Relaxed point defects in Ba3Al2P4 (Pnma)

Each is one defect in a periodic cell, named by the atoms that it adds and removes. Nearby atoms may have rearranged, and its site needn't be the most stable one. Unless it was free, the lattice is the bulk crystal's, which may come from another functional.

One P vacancy (Al16Ba24P31, charge +3), relaxed in r2SCAN:
71
Lattice="7.305 11.5999 0 7.305 -11.5999 0 7.305 0 -11.647" pbc="T T T"
Al 15.198 1.222 -11.581
Al 15.192 4.576 -11.579
P 12.361 -2.908 -11.304
P 19.665 -2.895 -11.301
Al 15.052 -10.146 -11.22
Al 15.048 -7.251 -11.22
P 15.742 -5.149 -10.331
P 8.443 -0.647 -10.332
P 15.631 -0.582 -10.286
P 15.615 6.373 -10.27
Ba 11.561 -6.696 -9.987
Ba 11.445 0.807 -10.034
Ba 18.871 0.894 -9.989
Ba 11.442 4.996 -10.036
P 13.971 -8.7 -9.682
Ba 10.224 -2.922 -8.918
Ba 17.53 -2.879 -8.912
Ba 13.873 -2.938 -8.498
Ba 13.876 8.737 -8.494
P 10.445 2.903 -7.857
P 17.525 2.9 -7.778
Ba 7.905 0.917 -7.455
Ba 7.909 4.886 -7.457
Ba 15.271 0.767 -7.246
Ba 15.268 5.022 -7.239
P 12.058 -5.168 -7.132
P 12.073 -0.662 -7.149
P 12.078 6.465 -7.143
P 12.048 10.968 -7.133
Al 11.429 1.44 -6.262
Al 11.433 4.362 -6.262
Al 11.363 -10.144 -6.245
Al 11.367 -7.254 -6.246
P 8.727 -2.924 -6.13
P 16.027 -2.873 -6.129
P 5.863 2.898 -5.54
P 13.24 2.896 -5.548
Al 10.54 -4.362 -5.407
Al 10.547 -1.462 -5.429
Al 10.542 7.26 -5.427
Al 10.54 10.16 -5.404
P 9.856 -10.946 -4.503
P 9.853 -6.454 -4.506
P 9.889 0.655 -4.537
P 9.883 5.143 -4.54
Ba 14.057 -4.893 -4.225
Ba 6.752 -0.906 -4.229
Ba 6.724 -4.871 -4.148
Ba 14.034 -0.926 -4.144
P 4.31 -2.884 -3.885
P 11.621 -2.919 -3.889
Ba 8.027 2.901 -3.266
Ba 8.016 -8.698 -3.055
Ba 4.305 2.901 -2.769
Ba 11.664 2.899 -2.755
P 7.941 -2.856 -1.908
P 7.944 8.658 -1.898
Ba 10.476 -0.967 -1.674
Ba 10.481 6.764 -1.671
Ba 10.34 -4.893 -1.638
Ba 3.032 -0.906 -1.638
P 6.194 -6.453 -1.278
P 6.127 0.684 -1.289
P 13.495 0.656 -1.272
P 6.13 5.12 -1.294
Al 6.882 -4.352 -0.389
Al 6.816 -1.468 -0.385
Al 6.817 7.269 -0.379
Al 6.878 10.154 -0.385
P 2.259 2.907 -0.291
P 9.446 2.903 -0.252

One P vacancy (Al16Ba24P31, charge +1), loosely relaxed in r2SCAN:
71
Lattice="7.305 11.5999 0 7.305 -11.5999 0 7.305 0 -11.647" pbc="T T T"
P 12.378 -2.9 -11.316
P 19.685 -2.904 -11.312
Al 15.061 -10.149 -11.232
Al 15.055 -7.246 -11.232
Al 14.99 1.56 -11.248
Al 14.982 4.236 -11.244
P 15.763 -5.148 -10.35
P 8.462 -0.648 -10.351
P 15.62 -0.523 -10.284
P 15.611 6.318 -10.274
Ba 11.519 -6.725 -10.025
Ba 11.584 0.894 -10.044
Ba 18.833 0.919 -10.03
Ba 11.575 4.912 -10.044
P 13.973 -8.699 -9.699
Ba 10.203 -2.956 -8.958
Ba 17.51 -2.839 -8.958
Ba 13.882 -2.922 -8.52
Ba 13.886 8.712 -8.515
P 10.409 2.901 -7.848
P 17.549 2.898 -7.784
Ba 7.899 0.912 -7.468
Ba 7.902 4.895 -7.467
Ba 15.226 0.84 -7.353
Ba 15.218 4.95 -7.344
P 12.063 -5.159 -7.139
P 12.077 -0.658 -7.149
P 12.075 6.464 -7.147
P 12.053 10.959 -7.142
Al 11.368 -10.149 -6.252
Al 11.372 -7.25 -6.256
Al 11.417 1.444 -6.266
Al 11.42 4.359 -6.267
P 8.735 -2.898 -6.145
P 16.035 -2.894 -6.144
P 13.234 2.899 -5.561
P 5.866 2.898 -5.533
Al 10.539 -4.345 -5.415
Al 10.544 -1.444 -5.424
Al 10.538 7.244 -5.422
Al 10.542 10.144 -5.412
P 9.867 0.67 -4.553
P 9.865 5.128 -4.555
P 9.847 -10.957 -4.524
P 9.844 -6.446 -4.53
Ba 14.033 -4.908 -4.199
Ba 6.74 -4.848 -4.158
Ba 6.725 -0.894 -4.204
Ba 14.054 -0.958 -4.144
P 4.305 -2.908 -3.88
P 11.613 -2.895 -3.882
Ba 8.023 -8.698 -3.09
Ba 8.029 2.904 -3.14
Ba 11.702 2.896 -2.751
Ba 4.342 2.899 -2.739
P 7.96 -2.847 -1.91
P 7.964 8.648 -1.901
Ba 10.386 -4.867 -1.643
Ba 3.079 -0.927 -1.64
Ba 10.396 -0.872 -1.635
Ba 10.398 6.673 -1.635
P 6.218 -6.44 -1.299
P 13.52 0.644 -1.294
P 6.159 0.691 -1.287
P 6.158 5.11 -1.285
Al 6.892 -4.334 -0.401
Al 6.854 -1.406 -0.388
P 9.56 2.908 -0.353
Al 6.856 7.206 -0.383
Al 6.889 10.136 -0.398
P 2.256 2.908 -0.311

One P vacancy (Al16Ba24P31, charge -1), relaxed in r2SCAN:
71
Lattice="7.305 11.5999 0 7.305 -11.5999 0 7.305 0 -11.647" pbc="T T T"
Al 15.272 1.365 -11.446
Al 15.265 4.44 -11.446
P 12.363 -2.93 -11.303
P 19.667 -2.868 -11.304
Al 15.038 -10.141 -11.224
Al 15.033 -7.261 -11.223
P 15.716 -5.169 -10.339
P 15.702 -0.753 -10.314
P 8.422 -0.632 -10.347
P 15.703 6.551 -10.31
Ba 11.677 0.923 -10.055
Ba 11.66 4.871 -10.055
Ba 11.536 -6.62 -10.029
Ba 18.857 0.809 -10.019
P 14.23 2.9 -9.895
P 13.928 -8.704 -9.693
Ba 10.23 -2.868 -8.926
Ba 17.535 -2.932 -8.927
Ba 13.886 -2.903 -8.518
Ba 13.88 8.692 -8.521
P 10.362 2.899 -7.791
P 17.653 2.898 -7.811
Ba 15.196 0.911 -7.499
Ba 15.203 4.881 -7.502
Ba 7.9 0.906 -7.437
Ba 7.9 4.877 -7.434
P 12.07 -5.159 -7.13
P 12.062 -0.632 -7.119
P 12.07 6.429 -7.114
P 12.07 10.952 -7.133
Al 11.406 -10.147 -6.24
Al 11.407 -7.257 -6.241
Al 11.37 1.451 -6.201
Al 11.371 4.349 -6.2
P 8.718 -2.897 -6.135
P 16.027 -2.89 -6.135
P 5.905 2.892 -5.48
Al 10.519 -4.354 -5.42
Al 10.515 -1.441 -5.401
P 13.132 2.897 -5.397
Al 10.513 7.242 -5.403
Al 10.525 10.155 -5.418
P 9.839 -10.935 -4.543
P 9.83 -6.462 -4.547
P 9.819 0.655 -4.508
P 9.808 5.148 -4.514
Ba 6.697 -4.931 -4.202
Ba 14.03 -4.909 -4.204
Ba 6.73 -0.883 -4.205
Ba 14.003 -0.864 -4.204
P 4.3 -2.895 -3.892
P 11.6 -2.906 -3.891
Ba 7.985 -8.698 -3.088
Ba 8.019 2.905 -2.919
Ba 4.369 2.904 -2.708
Ba 11.469 2.899 -2.577
P 7.905 -2.933 -1.959
P 7.906 8.735 -1.958
Ba 10.381 -4.902 -1.628
Ba 10.33 -0.954 -1.594
Ba 3.068 -0.889 -1.635
Ba 10.345 6.764 -1.588
P 6.16 -6.483 -1.281
P 6.133 0.591 -1.327
P 13.463 0.685 -1.282
P 6.132 5.213 -1.326
Al 6.864 -4.376 -0.401
Al 6.848 -1.477 -0.405
Al 6.851 7.28 -0.403
Al 6.862 10.18 -0.403
P 2.235 2.904 -0.309

One P vacancy (Al16Ba24P31, charge +2, atomic moments summing to 0.3 μB), loosely relaxed in r2SCAN:
71
Lattice="7.305 11.5999 0 7.305 -11.5999 0 7.305 0 -11.647" pbc="T T T"
Al 15.078 1.415 -11.4
Al 15.071 4.384 -11.398
P 12.376 -2.899 -11.309
P 19.682 -2.904 -11.306
Al 15.054 -10.148 -11.223
Al 15.049 -7.249 -11.225
P 15.75 -5.15 -10.339
P 8.451 -0.647 -10.34
P 15.629 -0.546 -10.288
P 15.617 6.341 -10.275
Ba 11.544 -6.715 -10.002
Ba 11.527 0.859 -10.033
Ba 18.855 0.911 -10.006
Ba 11.521 4.943 -10.031
P 13.97 -8.699 -9.688
Ba 10.205 -2.933 -8.935
Ba 17.512 -2.865 -8.932
Ba 13.886 -2.927 -8.503
Ba 13.888 8.719 -8.5
P 10.42 2.902 -7.855
P 17.538 2.899 -7.776
Ba 7.909 0.918 -7.465
Ba 7.91 4.891 -7.462
Ba 15.245 0.8 -7.302
Ba 15.236 4.988 -7.294
P 12.06 -5.162 -7.134
P 12.078 -0.664 -7.149
P 12.078 6.468 -7.145
P 12.052 10.963 -7.135
Al 11.419 1.439 -6.273
Al 11.423 4.362 -6.273
Al 11.368 -10.147 -6.245
Al 11.373 -7.252 -6.248
P 8.726 -2.91 -6.136
P 16.026 -2.883 -6.135
P 13.232 2.896 -5.554
P 5.87 2.897 -5.541
Al 10.533 -4.354 -5.412
Al 10.543 -1.455 -5.432
Al 10.536 7.254 -5.43
Al 10.535 10.153 -5.409
P 9.853 -10.95 -4.511
P 9.849 -6.452 -4.518
P 9.881 0.66 -4.545
P 9.877 5.137 -4.547
Ba 6.738 -4.857 -4.154
Ba 14.048 -4.899 -4.211
Ba 6.74 -0.904 -4.211
Ba 14.047 -0.947 -4.146
P 4.3 -2.897 -3.884
P 11.61 -2.907 -3.886
Ba 8.009 2.904 -3.215
Ba 8.027 -8.696 -3.072
Ba 4.345 2.9 -2.76
Ba 11.682 2.899 -2.754
P 7.953 -2.849 -1.911
P 7.957 8.652 -1.903
Ba 10.36 -4.877 -1.638
Ba 3.055 -0.919 -1.634
Ba 10.424 -0.918 -1.647
Ba 10.428 6.719 -1.648
P 6.203 -6.445 -1.287
P 13.505 0.649 -1.282
P 6.147 0.691 -1.293
P 6.147 5.113 -1.295
Al 6.89 -4.34 -0.398
Al 6.841 -1.429 -0.391
Al 6.844 7.231 -0.385
Al 6.887 10.143 -0.395
P 2.255 2.907 -0.301
P 9.511 2.906 -0.322

One Ba vacancy (Al16Ba23P32, charge -2), relaxed in r2SCAN:
71
Lattice="7.305 11.5999 0 7.305 -11.5999 0 7.305 0 -11.647" pbc="T T T"
Al 15.042 -10.139 -11.268
Al 15.038 -7.262 -11.267
P 12.38 -3.001 -11.3
P 19.684 -2.805 -11.302
Al 15.011 1.445 -11.258
Al 15.01 4.354 -11.26
P 15.73 -5.173 -10.352
P 8.432 -0.628 -10.359
P 15.718 -0.661 -10.329
P 15.72 6.459 -10.329
Ba 11.496 -6.726 -10.064
Ba 18.805 0.925 -10.065
Ba 11.508 0.909 -10.019
Ba 11.503 4.893 -10.023
P 13.969 -8.702 -9.72
P 13.926 2.9 -9.703
Ba 10.239 -2.908 -8.944
Ba 17.544 -2.888 -8.946
Ba 13.917 -2.941 -8.512
Ba 13.916 8.74 -8.514
P 10.307 2.902 -7.769
P 17.597 2.903 -7.781
Ba 7.859 0.934 -7.419
Ba 15.174 0.902 -7.449
Ba 7.864 4.866 -7.419
Ba 15.177 4.898 -7.449
P 12.098 -0.672 -7.164
P 12.103 6.474 -7.161
P 12.089 -5.176 -7.142
P 12.083 10.981 -7.145
Al 11.38 1.42 -6.252
Al 11.383 4.383 -6.252
Al 11.405 -10.12 -6.24
Al 11.409 -7.275 -6.24
P 8.753 -2.946 -6.144
P 16.06 -2.848 -6.145
P 5.916 2.9 -5.539
P 13.15 2.9 -5.498
Al 10.559 -4.397 -5.417
Al 10.569 -1.495 -5.435
Al 10.566 7.296 -5.436
Al 10.563 10.197 -5.418
P 9.857 0.573 -4.577
P 9.85 5.229 -4.58
P 9.875 -10.919 -4.513
P 9.871 -6.481 -4.516
Ba 6.744 -4.871 -4.201
Ba 14.051 -0.927 -4.201
Ba 6.806 -0.744 -4.122
Ba 6.801 6.543 -4.121
P 11.66 -2.953 -3.898
P 4.358 -2.848 -3.898
Ba 7.989 -8.699 -3.099
Ba 11.235 2.902 -2.875
Ba 4.688 2.9 -2.681
P 7.96 -2.913 -1.929
P 7.959 8.715 -1.932
Ba 10.381 -0.9 -1.662
Ba 10.388 6.706 -1.661
Ba 10.409 -4.922 -1.637
Ba 3.097 -0.875 -1.641
P 6.17 -6.491 -1.334
P 13.471 0.693 -1.331
P 6.097 0.544 -1.189
P 6.102 5.257 -1.192
Al 6.876 -4.406 -0.425
Al 6.859 -1.507 -0.358
P 2.253 2.903 -0.363
Al 6.863 7.307 -0.36
Al 6.872 10.207 -0.427
P 9.479 2.9 -0.28

One Al vacancy (Al15Ba24P32, charge -3), loosely relaxed in r2SCAN:
71
Lattice="7.305 11.5999 0 7.305 -11.5999 0 7.305 0 -11.647" pbc="T T T"
P 19.67 -2.987 -11.336
P 12.365 -2.94 -11.331
Al 15.03 1.414 -11.244
Al 15.07 4.317 -11.249
Al 15.093 -7.309 -11.12
P 15.712 -0.68 -10.359
P 15.709 -5.072 -10.31
P 8.368 -0.791 -10.309
P 15.696 6.419 -10.332
Ba 19.18 0.945 -10.121
Ba 11.296 1.079 -10.1
Ba 11.569 -6.694 -10.015
Ba 11.667 5.04 -10.026
P 13.955 2.876 -9.72
P 13.941 -8.493 -9.507
Ba 10.234 -2.874 -8.953
Ba 17.567 -2.853 -8.948
Ba 13.918 8.742 -8.583
Ba 13.868 -2.884 -8.545
P 17.608 2.876 -7.787
P 10.329 2.976 -7.757
Ba 7.859 0.992 -7.599
Ba 15.186 0.906 -7.484
Ba 15.204 4.877 -7.426
Ba 7.883 4.969 -7.447
P 12.019 -0.621 -7.176
P 12.058 -5.154 -7.102
P 12.116 6.478 -7.068
P 12.064 10.948 -7.113
Al 11.388 -7.27 -6.25
Al 11.375 1.475 -6.252
Al 11.374 -10.154 -6.231
P 16.046 -2.914 -6.153
Al 11.425 4.373 -6.214
P 8.716 -2.951 -6.137
P 5.876 2.886 -5.495
P 13.208 2.893 -5.48
Al 10.504 -4.401 -5.396
Al 10.513 -1.476 -5.441
Al 10.546 7.253 -5.391
Al 10.528 10.151 -5.39
P 9.807 0.633 -4.575
P 9.837 -10.954 -4.504
P 9.804 -6.514 -4.544
P 9.873 5.154 -4.495
Ba 6.717 -4.955 -4.162
Ba 14.033 -4.875 -4.201
Ba 6.737 -0.933 -4.233
Ba 13.99 -0.902 -4.228
P 11.595 -2.928 -3.904
P 4.295 -2.9 -3.846
Ba 8.028 2.887 -3.142
Ba 7.982 -8.816 -2.812
Ba 11.673 2.83 -2.697
Ba 4.386 2.91 -2.701
P 7.908 -2.944 -1.968
P 7.951 8.707 -1.975
Ba 10.329 -4.979 -1.599
Ba 10.356 -0.967 -1.637
Ba 3.042 -0.927 -1.571
Ba 10.362 6.68 -1.612
P 13.248 0.486 -1.499
P 6.31 5.15 -1.359
P 6.18 -6.489 -1.259
P 6.184 0.617 -1.314
Al 6.872 -4.392 -0.399
Al 6.86 -1.485 -0.42
P 2.478 3.368 -0.36
Al 6.907 7.265 -0.428
Al 6.874 10.212 -0.42
P 9.54 2.855 -0.332

One Al vacancy (Al15Ba24P32, charge -2, atomic moments summing to 0.5 μB), relaxed in r2SCAN:
71
Lattice="7.305 11.5999 0 7.305 -11.5999 0 7.305 0 -11.647" pbc="T T T"
P 19.666 -2.983 -11.326
P 12.347 -2.906 -11.333
Al 15.113 -7.24 -11.196
Al 15.032 1.422 -11.235
Al 15.074 4.322 -11.243
P 15.725 -0.672 -10.355
P 15.659 -5.078 -10.286
P 8.299 -0.675 -10.279
P 15.732 6.422 -10.331
Ba 19.104 0.853 -10.127
Ba 11.307 1.078 -10.095
Ba 11.562 -6.722 -10.031
Ba 11.662 5.041 -10.033
P 13.958 2.885 -9.71
P 14.071 -8.647 -9.627
Ba 10.216 -2.848 -8.972
Ba 17.554 -2.875 -8.939
Ba 13.903 8.724 -8.567
Ba 13.85 -2.884 -8.536
P 17.658 2.865 -7.819
P 10.325 2.965 -7.748
Ba 7.89 0.915 -7.463
Ba 15.186 0.911 -7.479
Ba 15.218 4.877 -7.427
Ba 7.921 4.952 -7.415
P 12.013 -0.616 -7.175
P 12.065 -5.169 -7.135
P 12.108 6.472 -7.07
P 12.066 10.935 -7.111
Al 11.389 -7.269 -6.254
Al 11.391 -10.162 -6.237
Al 11.381 1.474 -6.238
Al 11.427 4.368 -6.208
P 8.715 -2.945 -6.143
P 16.038 -2.913 -6.148
P 5.893 2.893 -5.514
P 13.215 2.895 -5.484
Al 10.51 -4.402 -5.419
Al 10.514 -1.476 -5.441
Al 10.539 7.253 -5.392
Al 10.523 10.15 -5.392
P 9.809 -6.511 -4.554
P 9.812 0.629 -4.561
P 9.846 -10.943 -4.513
P 9.858 5.152 -4.507
Ba 6.717 -4.958 -4.175
Ba 14.045 -4.872 -4.191
Ba 6.734 -0.934 -4.211
Ba 13.984 -0.893 -4.229
P 11.595 -2.939 -3.915
P 4.291 -2.899 -3.847
Ba 8.032 2.889 -3.121
Ba 7.973 -8.82 -2.837
Ba 11.661 2.828 -2.708
Ba 4.381 2.932 -2.715
P 7.902 -2.945 -1.954
P 7.953 8.727 -1.94
Ba 10.361 -0.961 -1.655
Ba 10.344 -4.979 -1.596
Ba 3.043 -0.898 -1.582
Ba 10.366 6.682 -1.618
P 13.239 0.496 -1.501
P 6.169 -6.476 -1.256
P 6.184 0.634 -1.309
P 6.31 5.156 -1.348
Al 6.841 -4.368 -0.39
Al 6.86 -1.466 -0.411
P 2.467 3.355 -0.367
Al 6.909 7.266 -0.413
Al 6.846 10.227 -0.414
P 9.547 2.862 -0.318

One interstitial P atom (Al16Ba24P33, charge +1), loosely relaxed in r2SCAN:
73
Lattice="7.305 11.5999 0 7.305 -11.5999 0 7.305 0 -11.647" pbc="T T T"
Al 15.074 -10.233 -11.331
Al 15.074 -7.179 -11.332
P 19.664 -2.958 -11.33
P 12.365 -2.854 -11.329
Al 15.028 1.456 -11.233
Al 15.026 4.341 -11.235
P 15.689 -5.114 -10.388
P 8.38 -0.7 -10.385
P 15.735 -0.64 -10.352
P 15.73 6.436 -10.35
Ba 11.533 0.853 -10.052
Ba 11.543 -6.697 -10.021
Ba 18.853 0.888 -10.014
Ba 11.531 4.945 -10.042
P 14.171 -8.703 -9.653
P 13.928 2.899 -9.7
P 9.182 2.892 -9.36
Ba 10.239 -2.915 -8.944
Ba 17.536 -2.89 -8.941
Ba 13.894 -2.89 -8.555
Ba 13.89 8.679 -8.556
P 17.639 2.899 -7.825
Ba 15.173 0.91 -7.474
P 10.358 2.9 -7.531
Ba 15.177 4.892 -7.466
Ba 7.916 0.738 -7.376
Ba 7.908 5.05 -7.371
P 12.078 -5.148 -7.151
P 12.073 10.942 -7.15
P 12.043 -0.698 -7.108
P 12.053 6.496 -7.099
Al 11.399 -10.15 -6.274
Al 11.405 -7.256 -6.274
P 8.713 -2.903 -6.158
P 16.017 -2.897 -6.154
Al 11.375 1.306 -6.101
Al 11.382 4.49 -6.099
P 5.913 2.891 -5.55
P 13.089 2.892 -5.553
Al 10.527 -4.371 -5.434
Al 10.51 -1.504 -5.38
Al 10.508 7.298 -5.38
Al 10.527 10.165 -5.435
P 9.835 -10.934 -4.575
P 9.834 -6.472 -4.579
P 9.82 0.584 -4.449
P 9.824 5.209 -4.449
Ba 14.023 -4.907 -4.178
Ba 6.74 -4.843 -4.207
Ba 14.042 -0.953 -4.207
Ba 6.7 -0.882 -4.17
P 4.286 -2.861 -3.868
P 11.599 -2.943 -3.873
Ba 7.965 -8.691 -3.25
Ba 8.002 2.9 -3.099
Ba 4.363 2.903 -2.765
Ba 11.658 2.9 -2.684
P 7.937 -2.883 -1.967
P 7.929 8.689 -1.967
Ba 10.355 -4.925 -1.664
Ba 3.043 -0.865 -1.656
Ba 10.387 -0.951 -1.605
Ba 10.391 6.757 -1.601
P 6.166 -6.441 -1.311
P 13.461 0.639 -1.305
P 6.179 0.671 -1.299
P 6.186 5.13 -1.305
P 2.173 2.887 -0.558
Al 6.847 -4.312 -0.43
Al 6.875 -1.424 -0.427
Al 6.877 7.223 -0.428
Al 6.837 10.11 -0.43
P 9.535 2.901 -0.308

One interstitial P atom (Al16Ba24P33, charge +3), relaxed in r2SCAN:
73
Lattice="7.305 11.5999 0 7.305 -11.5999 0 7.305 0 -11.647" pbc="T T T"
Al 15.042 -10.138 -11.255
Al 15.036 -7.245 -11.255
P 12.345 -2.877 -11.34
P 19.655 -2.89 -11.342
Al 15.022 1.338 -11.279
Al 15.037 4.576 -11.311
P 15.693 -5.144 -10.368
P 15.704 -0.687 -10.371
P 8.401 -0.644 -10.38
P 15.736 6.572 -10.388
Ba 11.532 0.669 -10.167
Ba 11.534 5.023 -10.159
Ba 11.552 -6.688 -10.022
Ba 18.858 0.913 -10.037
P 14.011 -8.692 -9.68
P 14.101 3.002 -9.632
Ba 17.535 -2.903 -8.962
Ba 10.23 -2.885 -8.917
Ba 13.883 -2.927 -8.562
Ba 13.867 8.736 -8.574
P 12.777 2.535 -7.985
P 10.566 2.891 -7.861
P 17.603 2.907 -7.797
Ba 7.809 0.888 -7.499
Ba 7.818 4.934 -7.493
Ba 15.404 0.701 -7.438
Ba 15.365 5.09 -7.45
P 12.039 6.493 -7.17
P 12.047 10.968 -7.16
P 12.062 -5.155 -7.138
P 11.988 -0.754 -7.082
Al 11.4 -10.13 -6.26
Al 11.398 -7.258 -6.258
P 16.011 -2.861 -6.175
Al 11.28 1.239 -6.166
Al 11.329 4.512 -6.219
P 8.678 -2.962 -6.142
P 13.161 2.915 -5.785
P 5.908 2.904 -5.537
Al 10.516 -4.387 -5.406
Al 10.458 -1.536 -5.38
Al 10.495 7.293 -5.434
Al 10.524 10.173 -5.424
P 9.827 -6.493 -4.552
P 9.853 -10.919 -4.545
P 9.785 0.633 -4.493
P 9.823 5.148 -4.539
Ba 6.707 -4.854 -4.204
Ba 14.014 -4.88 -4.223
Ba 14.002 -0.951 -4.201
Ba 6.686 -0.906 -4.212
P 4.274 -2.886 -3.899
P 11.567 -2.944 -3.854
Ba 7.969 -8.708 -3.114
Ba 7.942 2.92 -3.11
Ba 4.339 2.909 -2.772
Ba 11.577 2.905 -2.651
P 7.905 -2.898 -1.979
P 7.912 8.731 -1.995
Ba 10.303 -4.922 -1.67
Ba 3.012 -0.89 -1.701
Ba 10.394 -0.983 -1.61
Ba 10.395 6.799 -1.634
P 6.167 -6.472 -1.324
P 6.156 0.667 -1.291
P 13.466 0.695 -1.326
P 6.15 5.187 -1.311
Al 6.845 7.316 -0.453
Al 6.842 -4.348 -0.433
Al 6.845 -1.468 -0.442
P 2.233 2.912 -0.365
Al 6.846 10.178 -0.444
P 9.39 2.945 -0.224

One interstitial P atom (Al16Ba24P33, charge -1), loosely relaxed in r2SCAN:
73
Lattice="7.305 11.5999 0 7.305 -11.5999 0 7.305 0 -11.647" pbc="T T T"
P 19.647 -3.065 -11.288
P 12.335 -2.801 -11.292
Al 14.928 -10.402 -11.229
Al 14.927 -7.06 -11.23
Al 15.117 1.426 -11.244
Al 15.112 4.309 -11.248
P 15.733 -0.674 -10.318
P 15.724 6.409 -10.315
P 15.519 -5.012 -10.234
P 8.222 -0.85 -10.238
Ba 11.534 -6.73 -9.996
Ba 11.747 0.772 -9.983
Ba 18.838 0.873 -9.995
Ba 11.748 4.957 -9.979
P 14.061 -8.733 -9.809
P 14.054 2.867 -9.692
Ba 10.224 -2.925 -8.92
Ba 17.524 -2.948 -8.924
Ba 13.849 -2.91 -8.484
Ba 13.851 8.635 -8.478
P 10.363 2.872 -7.811
P 17.64 2.871 -7.784
Ba 7.913 0.9 -7.488
Ba 7.912 4.848 -7.484
Ba 15.217 0.881 -7.402
Ba 15.217 4.869 -7.402
P 12.071 -5.175 -7.124
P 12.081 -0.673 -7.081
P 12.084 6.418 -7.079
P 12.07 10.919 -7.126
Al 11.392 -10.183 -6.236
Al 11.398 -7.275 -6.239
Al 11.398 1.433 -6.236
Al 11.405 4.31 -6.237
P 8.723 -2.916 -6.125
P 16.033 -2.935 -6.127
P 5.897 2.868 -5.522
P 13.215 2.869 -5.479
Al 10.522 -4.383 -5.42
Al 10.532 -1.473 -5.404
Al 10.53 7.213 -5.401
Al 10.533 10.125 -5.412
P 9.837 -10.973 -4.559
P 9.836 -6.486 -4.561
P 9.848 0.632 -4.53
P 9.849 5.106 -4.534
Ba 6.727 -4.954 -4.174
Ba 14.05 -4.934 -4.209
Ba 6.732 -0.94 -4.207
Ba 14.043 -0.907 -4.163
P 4.319 -2.94 -3.895
P 11.625 -2.924 -3.901
Ba 8.033 2.883 -3.113
Ba 8.046 -8.728 -2.974
Ba 4.377 2.87 -2.703
Ba 11.697 2.872 -2.708
P 7.909 8.676 -1.951
P 7.902 -2.931 -1.947
Ba 10.405 -4.85 -1.656
Ba 3.103 -1 -1.658
Ba 10.332 -0.941 -1.628
Ba 10.326 6.679 -1.639
P 6.012 -6.382 -1.262
P 13.315 0.525 -1.257
P 6.331 0.646 -1.345
P 6.331 5.096 -1.347
P 9.685 -7.654 -0.497
P 2.373 1.796 -0.503
Al 6.776 -4.298 -0.38
Al 6.892 -1.445 -0.407
Al 6.9 7.187 -0.412
Al 6.777 10.039 -0.387
P 9.604 2.871 -0.318

One interstitial P atom (Al16Ba24P33, charge +2, atomic moments summing to 0.5 μB), relaxed in r2SCAN:
73
Lattice="7.305 11.5999 0 7.305 -11.5999 0 7.305 0 -11.647" pbc="T T T"
Al 15.02 -10.287 -11.3
Al 15.017 -7.112 -11.301
P 19.661 -2.952 -11.332
P 12.357 -2.855 -11.336
Al 15.034 1.459 -11.235
Al 15.031 4.339 -11.236
P 15.688 -5.087 -10.378
P 8.393 -0.71 -10.373
P 15.726 -0.635 -10.349
P 15.72 6.433 -10.346
Ba 11.504 -6.679 -10.021
Ba 11.617 0.778 -10.045
Ba 18.817 0.872 -10.017
Ba 11.614 5.024 -10.047
P 13.931 2.898 -9.696
P 14.192 -8.704 -9.642
P 9.156 2.935 -9.473
Ba 10.245 -2.935 -8.936
Ba 17.549 -2.869 -8.939
Ba 13.885 -2.899 -8.565
Ba 13.888 8.693 -8.562
P 17.661 2.898 -7.822
P 10.388 2.887 -7.676
Ba 15.19 0.9 -7.461
Ba 15.196 4.894 -7.461
Ba 7.917 0.749 -7.372
Ba 7.918 5.047 -7.371
P 12.072 -5.155 -7.138
P 12.06 -0.718 -7.116
P 12.066 6.506 -7.113
P 12.066 10.949 -7.139
Al 11.402 -10.148 -6.256
Al 11.406 -7.256 -6.257
P 8.711 -2.9 -6.151
P 16.018 -2.905 -6.152
Al 11.391 1.291 -6.151
Al 11.398 4.494 -6.154
P 13.09 2.89 -5.578
P 5.913 2.894 -5.526
Al 10.521 -4.372 -5.423
Al 10.514 -1.502 -5.389
Al 10.514 7.29 -5.392
Al 10.522 10.163 -5.422
P 9.83 -6.481 -4.551
P 9.837 -10.927 -4.547
P 9.825 0.609 -4.496
P 9.827 5.177 -4.503
Ba 14.002 -4.918 -4.174
Ba 6.742 -4.837 -4.212
Ba 14.049 -0.959 -4.216
Ba 6.684 -0.875 -4.173
P 4.282 -2.877 -3.866
P 11.591 -2.934 -3.869
Ba 7.952 -8.702 -3.192
Ba 7.999 2.898 -3.092
Ba 4.343 2.901 -2.762
Ba 11.628 2.897 -2.713
P 7.927 -2.875 -1.971
P 7.923 8.681 -1.967
Ba 10.364 -4.888 -1.65
Ba 3.055 -0.911 -1.651
Ba 10.374 -0.931 -1.615
Ba 10.376 6.728 -1.613
P 6.161 -6.442 -1.315
P 13.462 0.639 -1.308
P 6.174 0.677 -1.295
P 6.182 5.124 -1.302
Al 6.841 -4.298 -0.433
Al 6.873 -1.422 -0.427
Al 6.874 7.221 -0.425
Al 6.838 10.1 -0.427
P 2.178 2.895 -0.342
P 9.543 2.902 -0.308
